Relaxed structures from a DFT study of these cases:
- V (Im-3m)
- pseudomorphic V on Mg(0001)

They can include metastable forms and reference structures, such as a clean host or a free molecule. Learned potentials proposed many of the starting structures, and made any amorphous part.

Whole layers (Mg8V, net moment 3.7 μB), relaxed in r2SCAN+rVV10 with the first 2 atoms held:
9
Lattice="3.1768 0 0 1.5884 2.7512 0 0 0 40" pbc="T T F"
Mg 0 0 2
Mg 3.177 1.834 4.57
Mg 0 0 7.132
Mg 3.177 1.834 9.689
Mg 0 0 12.247
Mg 3.177 1.834 14.805
Mg 0 0 17.371
Mg 3.177 1.834 19.982
V 0 0 22.273

Whole layers (Mg8V, net moment 3.7 μB), relaxed in r2SCAN+rVV10 with the first 2 atoms held:
9
Lattice="3.1768 0 0 1.5884 2.7512 0 0 0 40" pbc="T T F"
Mg 0 0 2
Mg 3.177 1.834 4.57
Mg 0 0 7.132
Mg 3.177 1.834 9.689
Mg 0 0 12.247
Mg 3.177 1.834 14.806
Mg 0 0 17.371
Mg 3.177 1.835 19.99
V 1.588 0.917 22.285

Whole layers (Mg8V, net moment 3.2 μB), relaxed in PBEsol with the first 2 atoms held:
9
Lattice="3.1762 0 0 1.5881 2.7507 0 0 0 39.9924" pbc="T T F"
Mg 0 0 2
Mg 3.176 1.834 4.569
Mg 0 0 7.135
Mg 3.176 1.834 9.696
Mg 0 0 12.258
Mg 3.176 1.834 14.817
Mg 0 0 17.386
Mg 3.176 1.834 20.004
V 0 0 22.248

Whole layers (Mg8V, net moment 3.3 μB), relaxed in rev-vdW-DF2 with the first 2 atoms held:
9
Lattice="3.1893 0 0 1.5946 2.762 0 0 0 40.1572" pbc="T T F"
Mg 0 0 2.008
Mg 3.189 1.841 4.588
Mg 0 0 7.166
Mg 3.189 1.841 9.737
Mg 0 0 12.31
Mg 3.189 1.841 14.878
Mg 0 0 17.458
Mg 3.189 1.841 20.083
V 0 0 22.348

Whole layers (Mg8V, net moment 3.5 μB), relaxed in RPBE with the first 2 atoms held:
9
Lattice="3.2301 0 0 1.6151 2.7973 0 0 0 40.6712" pbc="T T F"
Mg 0 0 2.034
Mg 3.23 1.865 4.647
Mg 0 0 7.258
Mg 3.23 1.865 9.864
Mg 0 0 12.471
Mg 3.23 1.865 15.074
Mg 0 0 17.687
Mg 3.23 1.865 20.345
V 0 0 22.654

Whole layers (Mg8V2, net moment 0.7 μB), relaxed in r2SCAN+rVV10 with the first 2 atoms held:
10
Lattice="3.1768 0 0 1.5884 2.7512 0 0 0 40" pbc="T T F"
Mg 0 0 2
Mg 3.177 1.834 4.57
Mg 1.588 2.749 7.133
Mg 3.177 1.83 9.69
Mg 1.588 2.745 12.249
Mg 3.177 1.826 14.804
Mg 1.588 2.742 17.364
Mg 3.177 1.823 19.962
V 1.588 2.737 22.347
V 1.588 0.902 24.058

Whole layers (Mg8V2, net moment 0.4 μB), relaxed in PBEsol with the first 2 atoms held:
10
Lattice="3.1762 0 0 1.5881 2.7507 0 0 0 39.9924" pbc="T T F"
Mg 0 0 2
Mg 3.176 1.834 4.569
Mg 0 0 7.137
Mg 3.176 1.834 9.697
Mg 3.176 0.001 12.263
Mg 3.176 1.834 14.823
Mg 3.176 0.001 17.391
Mg 3.176 1.834 20.007
V 3.176 0.001 22.291
V 3.176 1.835 23.809

Whole layers (Mg8V2), relaxed in PBEsol with the first 2 atoms held:
10
Lattice="3.1762 0 0 1.5881 2.7507 0 0 0 39.9924" pbc="T T F"
Mg 0 0 2
Mg 3.176 1.834 4.569
Mg 3.175 0 7.136
Mg 3.171 1.833 9.696
Mg 4.756 2.743 12.258
Mg 3.16 1.814 14.813
Mg 1.566 2.709 17.369
Mg 3.151 1.775 19.945
V 3.116 0.081 22.269
V 1.146 1.93 23.805

Whole layers (Mg8V2, net moment 0.4 μB), relaxed in rev-vdW-DF2 with the first 2 atoms held:
10
Lattice="3.1893 0 0 1.5946 2.762 0 0 0 40.1572" pbc="T T F"
Mg 0 0 2.008
Mg 3.189 1.841 4.588
Mg 0 0 7.167
Mg 3.189 1.841 9.738
Mg 0 0 12.314
Mg 3.189 1.841 14.883
Mg 0 0 17.462
Mg 3.189 1.841 20.088
V 0 0 22.384
V 3.189 1.841 23.919

Whole layers (Mg8V2, net moment 0.5 μB), relaxed in RPBE with the first 2 atoms held:
10
Lattice="3.2301 0 0 1.6151 2.7973 0 0 0 40.6712" pbc="T T F"
Mg 0 0 2.034
Mg 3.23 1.865 4.647
Mg 0 0 7.26
Mg 3.229 1.864 9.865
Mg 4.844 2.797 12.474
Mg 3.228 1.864 15.076
Mg 4.842 2.796 17.688
Mg 3.226 1.862 20.347
V 4.839 2.794 22.712
V 3.224 1.862 24.325

Whole layers (Mg8V2), relaxed in r2SCAN+rVV10 with the first 2 atoms held:
10
Lattice="3.1768 0 0 1.5884 2.7512 0 0 0 40" pbc="T T F"
Mg 0 0 2
Mg 3.177 1.834 4.57
Mg 0.001 0 7.131
Mg 3.176 1.834 9.685
Mg 1.587 2.745 12.24
Mg 3.172 1.817 14.79
Mg 1.579 2.714 17.34
Mg 3.166 1.78 19.907
V 3.124 0.104 22.254
V 1.205 1.968 23.79

Whole layers (Mg8V2, net moment 0.6 μB), relaxed in r2SCAN+rVV10 with the first 2 atoms held:
10
Lattice="3.1768 0 0 1.5884 2.7512 0 0 0 40" pbc="T T F"
Mg 0 0 2
Mg 3.177 1.834 4.57
Mg 3.175 0 7.133
Mg 3.173 1.834 9.689
Mg 3.172 0 12.249
Mg 3.17 1.835 14.803
Mg 3.168 0.001 17.362
Mg 3.166 1.835 19.962
V 3.164 0.001 22.336
V 3.164 1.835 24.028

Whole layers (Mg8V3, net moment 3.1 μB), relaxed in r2SCAN+rVV10 with the first 2 atoms held:
11
Lattice="3.1768 0 0 1.5884 2.7512 0 0 0 40" pbc="T T F"
Mg 0 0 2
Mg 3.177 1.834 4.57
Mg 3.177 0.001 7.132
Mg 3.177 1.836 9.688
Mg 3.177 0.003 12.246
Mg 3.177 1.837 14.801
Mg 3.177 0.004 17.364
Mg 3.177 1.839 19.966
V 3.177 0.005 22.308
V 3.177 1.839 24.042
V 3.177 0.005 25.755

Whole layers (Mg8V3, net moment 3.9 μB), relaxed in r2SCAN+rVV10 with the first 2 atoms held:
11
Lattice="3.1768 0 0 1.5884 2.7512 0 0 0 40" pbc="T T F"
Mg 0 0 2
Mg 3.177 1.834 4.57
Mg 1.588 2.751 7.132
Mg 3.177 1.834 9.687
Mg 1.588 2.75 12.243
Mg 3.177 1.833 14.797
Mg 1.588 2.75 17.359
Mg 3.177 1.833 19.955
V 1.588 2.75 22.296
V 3.177 1.832 24.146
V 1.588 0.915 25.944

Whole layers (Mg8V3, net moment 2.1 μB), relaxed in PBEsol with the first 2 atoms held:
11
Lattice="3.1762 0 0 1.5881 2.7507 0 0 0 39.9924" pbc="T T F"
Mg 0 0 2
Mg 3.176 1.834 4.569
Mg 0 0 7.134
Mg 3.176 1.834 9.691
Mg 0 0 12.254
Mg 3.176 1.834 14.805
Mg 3.176 0.001 17.368
Mg 3.176 1.835 19.959
V 3.176 0.001 22.219
V 3.176 1.835 23.829
V 3.176 0.001 25.428

Whole layers (Mg8V3, net moment 2.3 μB), relaxed in rev-vdW-DF2 with the first 2 atoms held:
11
Lattice="3.1893 0 0 1.5946 2.762 0 0 0 40.1572" pbc="T T F"
Mg 0 0 2.008
Mg 3.189 1.841 4.588
Mg 3.19 0.001 7.167
Mg 3.19 1.844 9.736
Mg 3.19 0.004 12.31
Mg 3.191 1.847 14.874
Mg 3.191 0.007 17.449
Mg 3.191 1.85 20.053
V 3.191 0.01 22.327
V 3.191 1.851 23.956
V 3.191 0.01 25.578

Whole layers (Mg8V3, net moment 2.8 μB), relaxed in RPBE with the first 2 atoms held:
11
Lattice="3.2301 0 0 1.6151 2.7973 0 0 0 40.6712" pbc="T T F"
Mg 0 0 2.034
Mg 3.23 1.865 4.647
Mg 3.23 0 7.259
Mg 3.229 1.865 9.862
Mg 3.229 0.001 12.469
Mg 3.229 1.866 15.068
Mg 3.228 0.001 17.678
Mg 3.228 1.865 20.326
V 3.228 0 22.672
V 3.228 1.865 24.371
V 3.228 0 26.048

Whole layers (Mg8V, net moment 3.2 μB), relaxed in r2SCAN+rVV10 with the first 2 atoms held:
9
Lattice="3.1768 0 0 1.5884 2.7512 0 0 0 40" pbc="T T F"
Mg 0 0 2
Mg 3.177 1.834 4.57
Mg 0 0 7.132
Mg 3.177 1.834 9.691
Mg 0 0 12.248
Mg 3.177 1.834 14.805
Mg 0 0 17.392
V 3.177 1.834 19.733
Mg 0 0 22.035

Whole layers (Mg8V, net moment 3.3 μB), relaxed in r2SCAN+rVV10 with the first 2 atoms held:
9
Lattice="3.1768 0 0 1.5884 2.7512 0 0 0 40" pbc="T T F"
Mg 0 0 2
Mg 3.177 1.834 4.57
Mg 1.588 2.75 7.132
Mg 3.177 1.832 9.69
Mg 1.588 2.748 12.246
Mg 3.177 1.83 14.807
Mg 1.588 2.747 17.396
V 3.177 1.829 19.737
Mg 1.588 0.912 22.069

Whole layers (Mg8V, net moment 2.5 μB), relaxed in PBEsol with the first 2 atoms held:
9
Lattice="3.1762 0 0 1.5881 2.7507 0 0 0 39.9924" pbc="T T F"
Mg 0 0 2
Mg 3.176 1.834 4.569
Mg 0 0 7.134
Mg 3.176 1.834 9.696
Mg 0 0 12.256
Mg 3.176 1.834 14.821
Mg 0 0 17.421
V 3.176 1.834 19.685
Mg 0 0 21.927

Whole layers (Mg8V, net moment 2.6 μB), relaxed in rev-vdW-DF2 with the first 2 atoms held:
9
Lattice="3.1893 0 0 1.5946 2.762 0 0 0 40.1572" pbc="T T F"
Mg 0 0 2.008
Mg 3.189 1.841 4.588
Mg 0 0 7.165
Mg 3.189 1.841 9.736
Mg 0 0 12.305
Mg 3.189 1.841 14.878
Mg 0 0 17.483
V 3.189 1.841 19.762
Mg 0 0 22.027

Whole layers (Mg8V, net moment 2.9 μB), relaxed in RPBE with the first 2 atoms held:
9
Lattice="3.2301 0 0 1.6151 2.7973 0 0 0 40.6712" pbc="T T F"
Mg 0 0 2.034
Mg 3.23 1.865 4.647
Mg 0 0 7.257
Mg 3.23 1.865 9.863
Mg 0 0 12.465
Mg 3.23 1.865 15.069
Mg 0 0 17.707
V 3.23 1.865 20.046
Mg 0 0 22.37
